Relaxed surfaces of Hf8C2N3 (C2/m)

Miller indices refer to the conventional cell with roughly a = 10.6 Å, b = 6.5 Å, c = 5.6 Å, beta = 91.2°. A slab's termination, or an adsorbate's site, needn't be the most stable one. Unless it was free, the lattice is the bulk crystal's, which may come from another functional.

A (20-1) slab (12 C, 48 Hf and 18 N atoms), relaxed in r2SCAN:
78
Lattice="8.2411 0 0 -3.1728 11.8905 0 0 0 26.5967" pbc="T T F"
N 7.961 0.125 7.501
Hf 7.286 2.027 7.927
Hf 2.949 11.183 7.927
Hf 0.287 5.207 7.976
Hf 1.507 8.071 7.975
Hf -1.295 7.566 9.13
Hf 4.443 1.627 9.169
Hf 5.751 4.584 9.229
Hf 0.045 10.509 9.222
C -0.292 3.645 9.271
C 2.232 9.579 9.261
N 2.436 0.717 9.425
N 3.697 3.711 9.424
C 0.826 6.673 9.437
N 4.946 6.66 9.413
N -2.008 9.635 9.423
C 6.465 0.759 9.539
Hf -2.749 11.712 9.47
Hf 2.969 5.756 9.634
Hf 1.718 2.783 9.829
Hf 4.237 8.731 9.822
Hf 7.049 2.306 11.027
Hf 0.053 5.233 11.028
Hf 1.333 8.225 11.03
Hf 2.582 11.156 11.027
N 6.213 4.394 11.307
N 0.49 10.313 11.29
Hf 2.833 0.534 11.743
Hf 4.111 3.551 11.747
Hf 5.35 6.469 11.739
Hf -1.601 9.475 11.736
Hf 8.138 0.048 12.992
Hf 2.433 5.984 12.959
Hf 1.206 3.003 13.076
Hf 3.731 8.944 13.067
C 3.34 2.092 13.288
N 7.397 2.142 13.298
N 0.405 5.075 13.298
C 4.477 5.121 13.34
C 5.863 8.035 13.257
N 1.694 8.081 13.299
N 2.943 11.014 13.299
C -1.241 11.064 13.309
Hf 6.609 4.212 13.529
Hf 0.893 10.154 13.52
Hf 5.375 1.218 13.605
Hf -0.334 7.172 13.637
Hf -2.013 9.605 14.85
Hf 2.439 0.731 14.854
Hf 3.699 3.682 14.861
Hf 4.99 6.687 14.858
N 1.609 2.843 15.307
N 4.126 8.762 15.29
Hf -0.483 2 15.569
Hf 0.766 4.931 15.567
Hf 2.045 7.923 15.568
Hf 3.291 10.85 15.57
Hf 6.103 4.425 16.775
Hf 0.381 10.374 16.767
Hf -0.87 7.4 16.963
C 7.048 0.506 17.058
Hf 4.848 1.444 17.127
N 2.835 0.549 17.171
N 4.107 3.521 17.174
C 1.273 6.483 17.16
N 5.394 6.496 17.183
N -1.598 9.445 17.173
C -0.133 3.578 17.335
C 2.391 9.511 17.326
Hf 2.054 2.647 17.374
Hf 4.589 8.572 17.368
Hf -2.344 11.529 17.427
Hf 3.394 5.59 17.467
Hf 0.592 5.085 18.622
Hf 1.811 7.949 18.62
Hf 7.391 1.973 18.67
Hf 3.054 11.13 18.669
N 5.552 1.14 19.095

A (20-1) slab (6 C, 24 Hf and 9 N atoms), relaxed in r2SCAN with the first 16 atoms held:
39
Lattice="6.4628 0 0 -3.2314 7.5811 0 0 0 26.2388" pbc="T T F"
Hf -1.585 5.566 11.008
Hf 1.585 5.566 11.008
N 0 3.978 11.366
Hf 1.585 2.391 11.723
Hf 4.878 2.391 11.723
Hf 3.231 7.478 12.981
Hf 0 7.515 13.077
C 3.231 2.245 13.241
N -1.603 5.967 13.298
N 1.603 5.967 13.298
C 0 2.109 13.355
Hf 0 4.42 13.52
Hf 3.231 4.456 13.616
Hf 1.647 1.963 14.873
Hf 4.816 1.963 14.873
N 3.231 0.375 15.231
N 3.231 7.254 7.503
Hf -1.737 5.899 7.913
Hf 1.737 5.899 7.913
Hf 3.231 3.438 9.145
Hf 0 3.499 9.242
C 0 5.872 9.274
N 1.614 1.946 9.42
N 4.849 1.946 9.42
Hf 0 0.452 9.473
C 3.231 5.64 9.528
Hf 3.231 0.474 9.821
Hf -1.589 6.355 15.561
Hf 1.589 6.355 15.561
Hf 0 3.858 16.826
Hf 3.231 3.877 16.972
C 3.231 6.193 17.129
N 1.623 2.394 17.186
N 4.84 2.394 17.186
C 0 6.079 17.283
Hf 3.231 0.858 17.354
Hf 0 0.904 17.456
Hf -1.673 6.109 18.596
Hf 1.673 6.109 18.596

A (110) slab (4 C, 16 Hf and 6 N atoms), relaxed in r2SCAN:
26
Lattice="5.5469 0 0 0.1099 6.1931 0 0 0 24.6901" pbc="T T F"
Hf 1.788 2.827 7.662
Hf 1.106 5.911 7.697
C 5.513 3.91 8.002
N 2.806 0.861 8.225
Hf 4.704 1.983 8.911
Hf 3.831 5.166 8.936
N 0.047 0 9.58
Hf 1.838 1.134 10.293
Hf 1.039 4.207 10.254
C 5.568 2.335 11.013
N 2.926 5.357 10.95
Hf 4.686 0.318 11.645
Hf 3.741 3.412 11.676
Hf 0.971 2.503 13.045
Hf 2.025 5.602 13.014
C 0.089 0.486 13.677
N 2.841 3.657 13.74
Hf 3.819 1.687 14.397
Hf 4.728 4.807 14.437
N 0.063 2.821 15.11
Hf 0.953 0.838 15.779
Hf 1.936 3.848 15.754
N 2.85 1.96 16.465
C 0.254 5.104 16.688
Hf 4.661 3.103 16.993
Hf 3.978 6.187 17.028

A (001) slab (8 C, 32 Hf and 12 N atoms), relaxed in r2SCAN:
52
Lattice="6.194 0 0 -0.5492 11.0272 0 0 0 26.0914" pbc="T T F"
N 3.85 4.094 8.01
N 2.047 7.106 8.019
Hf 5.657 3.386 8.341
Hf 2.293 9.035 8.337
Hf 1.052 0.625 8.55
Hf 3.758 6.08 8.503
Hf 2.41 3.369 9.34
Hf 0.762 6.118 9.345
Hf 4.141 0.588 9.429
Hf 5.261 8.964 9.449
C 2.244 1.352 10.246
C 0.373 4.021 10.213
C 5.066 6.895 10.163
C 3.233 9.547 10.24
N 2.744 5.458 10.277
N 5.576 10.989 10.281
Hf 0.22 1.992 11.208
Hf 4.724 4.817 11.217
Hf 3.052 7.527 11.23
Hf 1.33 10.29 11.223
Hf 1.62 4.774 12.068
Hf -0.095 7.531 12.139
Hf 4.464 10.303 12.107
Hf 3.281 1.996 12.157
N 3.516 4.052 13.021
N 1.839 6.789 13.011
N 5.205 1.281 13.07
N 0.139 9.571 13.08
Hf 5.44 3.337 13.935
Hf 0.907 0.56 14.023
Hf 3.708 6.057 13.985
Hf 2.073 8.83 13.953
Hf 3.997 0.516 14.874
Hf 2.307 3.341 14.884
Hf 0.648 6.071 14.868
Hf 5.12 8.834 14.861
C 0.283 3.981 15.845
N 2.596 5.372 15.81
N 5.429 10.902 15.815
C 2.154 1.312 15.878
C 4.939 6.814 15.851
C 3.106 9.465 15.929
Hf 2.912 7.396 16.643
Hf 4.58 4.745 16.662
Hf 1.216 10.243 16.747
Hf 0.118 1.964 16.751
Hf 1.475 4.708 17.541
Hf 4.414 10.28 17.588
Hf 3.065 1.947 17.75
Hf -0.315 7.325 17.755
N 4.871 1.239 18.082
N -0.069 9.254 18.073

A (310) slab (8 C, 32 Hf and 12 N atoms), relaxed in r2SCAN:
52
Lattice="5.5469 0 0 0.1099 11.0403 0 0 0 28.1884" pbc="T T F"
Hf 1.128 0.87 7.761
Hf 3.809 10.515 8.475
N 2.866 1.504 8.725
Hf 1.062 9.098 9.066
Hf 1.846 3.502 9.168
N 0.166 11.039 9.394
Hf 4.729 2.059 9.881
Hf 3.758 7.644 9.894
C 5.524 4.149 9.993
N 2.92 9.622 10.243
Hf 1.848 0.642 10.657
Hf 1.052 6.106 10.665
C 0.131 8.116 10.803
Hf 3.854 4.757 11.423
Hf 4.809 10.259 11.39
N 2.915 6.777 11.75
C 0.036 1.304 11.856
Hf 1.045 3.317 12.114
Hf 1.946 8.807 12.09
N 0.152 5.364 12.493
Hf 4.8 7.412 12.919
Hf 3.764 1.93 12.992
N 2.906 3.969 13.295
C 0.158 9.454 13.3
Hf 1.957 5.959 13.639
Hf 0.973 0.449 13.713
Hf 4.794 4.607 14.476
Hf 3.92 10.138 14.549
N 2.86 1.087 14.894
C 0.172 6.642 14.889
Hf 2.003 3.126 15.196
Hf 1.077 8.685 15.269
N 0.178 10.733 15.696
Hf 4.721 1.74 16.074
Hf 3.93 7.29 16.098
C 0.184 3.752 16.332
N 2.962 9.32 16.438
Hf 1.913 0.299 16.765
Hf 1.067 5.837 16.799
C 0.199 7.981 17.385
Hf 3.918 4.414 17.532
Hf 4.824 9.991 17.523
N 2.957 6.475 17.945
C 0.242 0.907 18.196
Hf 1.038 2.998 18.308
Hf 2.118 8.452 18.294
N 0.164 5.058 18.795
Hf 3.921 1.555 19.02
Hf 4.814 6.999 19.122
N 2.901 3.552 19.463
Hf 2.068 5.582 19.714
Hf 4.638 4.186 20.428

A (11-1) slab (6 C, 24 Hf and 9 N atoms), relaxed in r2SCAN:
39
Lattice="6.194 0 0 2.724 7.7778 0 0 0 26.324" pbc="T T F"
Hf 7.216 3.018 7.657
C 2.176 5 8.064
Hf 3.98 3.831 8.168
N 0.846 1.074 8.453
Hf 6.368 5.887 8.511
Hf 3.243 6.771 8.97
N 6.109 3.891 9.219
Hf 2.716 1.161 9.416
Hf 5.74 1.837 10.079
C 3.772 2.95 10.206
N 5.171 6.829 10.186
Hf 1.884 4.156 10.417
Hf 4.991 4.749 10.981
Hf 7.082 7.022 11.399
C 5.608 1.042 12.141
Hf 4.037 7.599 12.064
N 6.871 4.934 12.195
Hf 3.583 2.159 12.341
Hf 6.661 2.838 12.988
N 3.273 0.046 13.162
Hf 2.609 5.032 13.336
Hf 5.687 5.711 13.982
N 2.4 2.936 14.129
C 3.662 6.828 14.183
Hf 5.234 0.271 14.26
Hf 2.188 0.848 14.925
Hf 4.28 3.121 15.343
Hf 7.387 3.714 15.907
N 4.099 1.041 16.138
C 5.498 4.92 16.118
Hf 3.531 6.033 16.245
Hf 6.555 6.709 16.908
N 3.161 3.979 17.105
Hf 6.027 1.099 17.354
Hf 2.902 1.983 17.813
N 8.425 6.796 17.871
Hf 5.29 4.039 18.156
C 7.094 2.87 18.26
Hf 2.055 4.852 18.667

A (201) slab (6 C, 24 Hf and 9 N atoms), relaxed in r2SCAN with the first 13 atoms held:
39
Lattice="6.4628 0 0 -3.2314 7.7402 0 0 0 25.1234" pbc="T T F"
Hf 0 5.492 11.318
Hf 3.231 5.589 11.286
N 0 3.319 11.654
Hf 3.231 1.049 12.022
Hf 0 1.146 11.991
Hf 1.585 3.6 13.257
Hf 4.878 3.6 13.257
N 1.603 1.292 13.547
N 4.86 1.292 13.547
C 3.231 5.109 13.477
C 0 5.216 13.618
Hf -1.647 6.725 13.837
Hf 1.647 6.725 13.837
Hf 3.231 1.619 7.635
Hf 0 2.04 7.724
N 0 7.311 7.891
Hf 0 5.26 8.235
Hf 3.231 5.018 8.343
Hf -1.604 7.641 9.47
Hf 1.604 7.641 9.47
C 0 1.414 9.717
N -1.59 5.337 9.684
N 1.59 5.337 9.684
C 3.231 1.491 9.841
Hf 1.605 3.049 10.076
Hf 4.857 3.049 10.076
Hf 0 1.455 15.117
Hf 3.231 1.484 15.092
N 3.231 6.986 15.496
Hf 3.231 4.789 15.818
Hf 0 4.72 15.864
N -1.615 4.932 17.134
N 1.615 4.932 17.134
Hf -1.668 7.28 17.074
Hf 1.668 7.28 17.074
C 3.231 1.01 17.469
Hf 1.628 2.617 17.459
Hf 4.835 2.617 17.459
C 0 1.089 17.613

A (101) slab (10 C, 40 Hf and 15 N atoms), relaxed in r2SCAN with the first 26 atoms held:
65
Lattice="6.4628 0 0 0 12.0376 0 0 0 26.1714" pbc="T T F"
N 1.603 5.394 11.368
N 4.86 5.394 11.368
N 3.231 11.413 11.368
Hf 1.585 3.295 12.369
Hf 4.878 3.295 12.369
Hf 0 9.374 12.432
Hf 3.231 9.456 12.371
C 0 1.648 12.535
C 3.231 1.794 12.635
Hf 3.231 6.105 12.739
Hf 1.647 0.146 12.801
Hf 4.816 0.146 12.801
Hf 0 6.023 12.799
N 0 4.066 13.802
N 1.628 10.085 13.802
N 4.834 10.085 13.802
Hf 0 2.108 14.805
Hf 1.647 7.985 14.803
Hf 4.816 7.985 14.803
Hf 3.231 2.026 14.866
C 3.231 6.338 14.969
C 0 6.484 15.07
Hf 1.585 4.836 15.236
Hf 4.878 4.836 15.236
Hf 3.231 10.713 15.234
Hf 0 10.795 15.173
C 0 4.336 7.496
Hf 1.569 5.895 7.539
Hf 4.894 5.895 7.539
Hf 3.231 0.131 7.62
C 3.231 4.42 7.616
Hf 0 0.075 7.676
Hf 1.616 2.853 7.946
Hf 4.847 2.853 7.946
Hf 0 8.773 8.032
Hf 3.231 8.919 7.975
N 1.619 0.697 8.924
N 4.844 0.697 8.924
N 0 6.74 8.878
Hf 0 4.756 9.936
Hf 1.645 10.667 9.943
Hf 4.817 10.667 9.943
Hf 3.231 4.711 9.976
C 3.231 8.98 10.119
C 0 9.126 10.227
Hf 0 1.449 10.32
Hf 1.588 7.48 10.327
Hf 4.875 7.48 10.327
Hf 3.231 1.36 10.374
N 3.231 8.758 16.233
N 1.599 2.736 16.298
N 4.864 2.736 16.298
Hf 3.231 6.789 17.303
Hf 1.538 0.615 17.448
Hf 4.925 0.615 17.448
Hf 0 6.585 17.438
C 0 10.989 17.445
Hf 3.231 3.426 17.463
Hf 0 3.333 17.598
Hf 1.68 9.564 17.627
Hf 4.783 9.564 17.627
C 3.231 11.139 17.805
N 1.571 7.568 18.191
N 4.891 7.568 18.191
N 0 1.588 18.543

A (22-1) slab (10 C, 40 Hf and 15 N atoms), relaxed in r2SCAN with the first 18 atoms held:
65
Lattice="6.194 0 0 2.6256 12.3331 0 0 0 27.3864" pbc="T T F"
Hf 4.024 9.382 11.462
N 6.883 6.844 12.439
N 5.997 9.922 12.449
N 2.486 0.667 12.458
Hf 7.971 10.462 13.435
Hf 4.361 1.229 13.546
Hf 3.593 4.273 13.482
Hf 2.615 7.324 13.485
C 5.602 3.183 13.652
C 3.668 9.289 13.725
Hf 4.909 11.243 13.831
Hf 1.3 2.01 13.942
Hf 6.655 5.148 13.892
Hf 5.677 8.199 13.894
N 3.273 2.55 14.928
N 2.388 5.628 14.938
N 6.784 11.805 14.918
Hf 5.247 3.09 15.914
N 5.317 3.079 7.876
C 2.171 5.583 8.429
Hf 1.988 0.465 8.622
C 6.474 11.671 8.624
Hf 0.931 3.659 8.65
Hf 6.416 6.7 8.68
Hf 5.406 9.733 8.654
Hf 5.055 1.327 8.907
Hf 4.082 4.436 8.912
Hf 3.227 7.443 8.944
Hf 8.435 10.602 8.974
N 0.744 1.911 9.958
N 6.11 4.98 9.966
N 5.2 8.019 10.014
Hf 2.698 2.346 10.963
Hf 1.904 5.529 10.995
Hf 6.281 11.648 11.015
Hf 7.085 8.598 11.062
C 3.773 4.285 11.207
C 8.328 10.561 11.163
Hf 0.551 0.19 11.364
Hf 5.781 3.254 11.443
Hf 4.975 6.278 11.369
Hf 4.303 6.194 16.026
Hf 3.5 9.238 15.952
Hf 5.982 0.038 16.122
C 5.494 8.156 16.185
Hf 2.94 0.788 16.342
C 0.96 1.937 16.273
Hf 2.239 3.87 16.316
Hf 6.565 10.072 16.336
Hf 7.387 6.898 16.395
N 4.109 4.382 17.41
N 3.177 7.45 17.436
N 2.269 10.507 17.397
Hf 6.046 5.014 18.412
Hf 1.072 2.061 18.504
Hf 5.231 8.101 18.483
Hf 4.21 2.363 18.604
Hf 3.902 11.27 18.645
Hf 2.851 5.66 18.712
Hf 2.15 8.733 18.75
C 2.758 0.662 18.77
N 5.835 0.633 18.879
C 7.107 6.846 18.949
Hf 6.981 11.587 18.863
N 3.926 9.434 19.524
